Relaxed surfaces of Mo3Au2N2 (P-3m1)

Miller indices refer to the conventional cell with roughly a = 2.9 Å, c = 12.8 Å. A slab's termination, or an adsorbate's site, needn't be the most stable one. Unless it was free, the lattice is the bulk crystal's, which may come from another functional.

A (0001) slab (2 Au, 3 Mo and 2 N atoms), relaxed in r2SCAN:
7
Lattice="2.8572 0 0 -1.4286 2.4744 0 0 0 24.9235" pbc="T T F"
Au 0 1.65 7.273
Mo 0 0 9.665
N 1.429 0.825 11.014
Mo 0 0 12.462
N 0 1.65 13.909
Mo 0 0 15.259
Au 1.429 0.825 17.651

A (0001) slab with CO added as an adsorbate (8 Au, 1 C, 12 Mo, 8 N and 1 O atoms), relaxed in r2SCAN with the first 20 atoms held:
30
Lattice="5.7144 0 0 -2.8572 4.9488 0 0 0 24.9235" pbc="T T F"
Au 0 1.65 6.023
Au 2.857 1.65 6.023
Au -1.429 4.124 6.023
Au 1.429 4.124 6.023
Mo 0 0 8.415
Mo 2.857 0 8.415
Mo -1.429 2.474 8.415
Mo 1.429 2.474 8.415
N 1.429 0.825 9.764
N 4.286 0.825 9.764
N 0 3.299 9.764
N 2.857 3.299 9.764
Mo 0 0 11.212
Mo 2.857 0 11.212
Mo -1.429 2.474 11.212
Mo 1.429 2.474 11.212
N 0 1.65 12.659
N 2.857 1.65 12.659
N -1.429 4.124 12.659
N 1.429 4.124 12.659
Mo 0 0 13.998
Mo -1.406 2.487 14.014
Mo 1.406 2.487 14.014
Mo 0 4.923 14.014
Au 1.427 0.823 16.346
Au 4.281 0.823 16.347
Au 2.854 3.295 16.347
Au -0.003 3.297 16.555
C -0.011 3.285 18.578
O -0.019 3.275 19.714

A (0001) slab with CO added as an adsorbate (8 Au, 1 C, 12 Mo, 8 N and 1 O atoms), relaxed in r2SCAN with the first 20 atoms held:
30
Lattice="5.7144 0 0 -2.8572 4.9488 0 0 0 24.9235" pbc="T T F"
Au 0 1.65 6.023
Au 2.857 1.65 6.023
Au -1.429 4.124 6.023
Au 1.429 4.124 6.023
Mo 0 0 8.415
Mo 2.857 0 8.415
Mo -1.429 2.474 8.415
Mo 1.429 2.474 8.415
N 1.429 0.825 9.764
N 4.286 0.825 9.764
N 0 3.299 9.764
N 2.857 3.299 9.764
Mo 0 0 11.212
Mo 2.857 0 11.212
Mo -1.429 2.474 11.212
Mo 1.429 2.474 11.212
N 0 1.65 12.659
N 2.857 1.65 12.659
N -1.429 4.124 12.659
N 1.429 4.124 12.659
Mo 2.857 0.039 14.042
Mo -1.419 2.473 14.003
Mo 1.419 2.473 14.003
Mo 2.857 4.933 13.996
Au 2.857 3.199 16.344
Au 0 3.318 16.354
Au 1.406 0.776 16.461
Au 4.308 0.776 16.461
C 0 0.819 18.243
O 0 0.765 19.388

A (0001) slab (8 Au, 12 Mo and 8 N atoms), relaxed in HSE06+D4 with the first 20 atoms held:
28
Lattice="5.7144 0 0 -2.8572 4.9488 0 0 0 24.9235" pbc="T T F"
Au 0 1.65 6.023
Au 2.857 1.65 6.023
Au -1.429 4.124 6.023
Au 1.429 4.124 6.023
Mo 0 0 8.415
Mo 2.857 0 8.415
Mo -1.429 2.474 8.415
Mo 1.429 2.474 8.415
N 1.429 0.825 9.764
N 4.286 0.825 9.764
N 0 3.299 9.764
N 2.857 3.299 9.764
Mo 0 0 11.212
Mo 2.857 0 11.212
Mo -1.429 2.474 11.212
Mo 1.429 2.474 11.212
N 0 1.65 12.659
N 2.857 1.65 12.659
N -1.429 4.124 12.659
N 1.429 4.124 12.659
Mo 0 0 13.967
Mo 2.857 0 13.967
Mo -1.429 2.474 13.967
Mo 1.429 2.474 13.967
Au 1.429 0.825 16.34
Au 4.286 0.825 16.34
Au 0 3.299 16.34
Au 2.857 3.299 16.34

A (0001) slab with CO added as an adsorbate (8 Au, 1 C, 12 Mo, 8 N and 1 O atoms), relaxed in HSE06+D4 with the first 20 atoms held:
30
Lattice="5.7144 0 0 -2.8572 4.9488 0 0 0 24.9235" pbc="T T F"
Au 0 1.65 6.023
Au 2.857 1.65 6.023
Au -1.429 4.124 6.023
Au 1.429 4.124 6.023
Mo 0 0 8.415
Mo 2.857 0 8.415
Mo -1.429 2.474 8.415
Mo 1.429 2.474 8.415
N 1.429 0.825 9.764
N 4.286 0.825 9.764
N 0 3.299 9.764
N 2.857 3.299 9.764
Mo 0 0 11.212
Mo 2.857 0 11.212
Mo -1.429 2.474 11.212
Mo 1.429 2.474 11.212
N 0 1.65 12.659
N 2.857 1.65 12.659
N -1.429 4.124 12.659
N 1.429 4.124 12.659
Mo 0 0 13.963
Mo -1.409 2.486 13.964
Mo 1.409 2.486 13.964
Mo 0 4.926 13.964
Au 1.432 0.827 16.273
Au 4.28 0.826 16.273
Au 2.856 3.294 16.273
Au -0.001 3.299 16.445
C -0.007 3.29 18.464
O -0.013 3.282 19.593
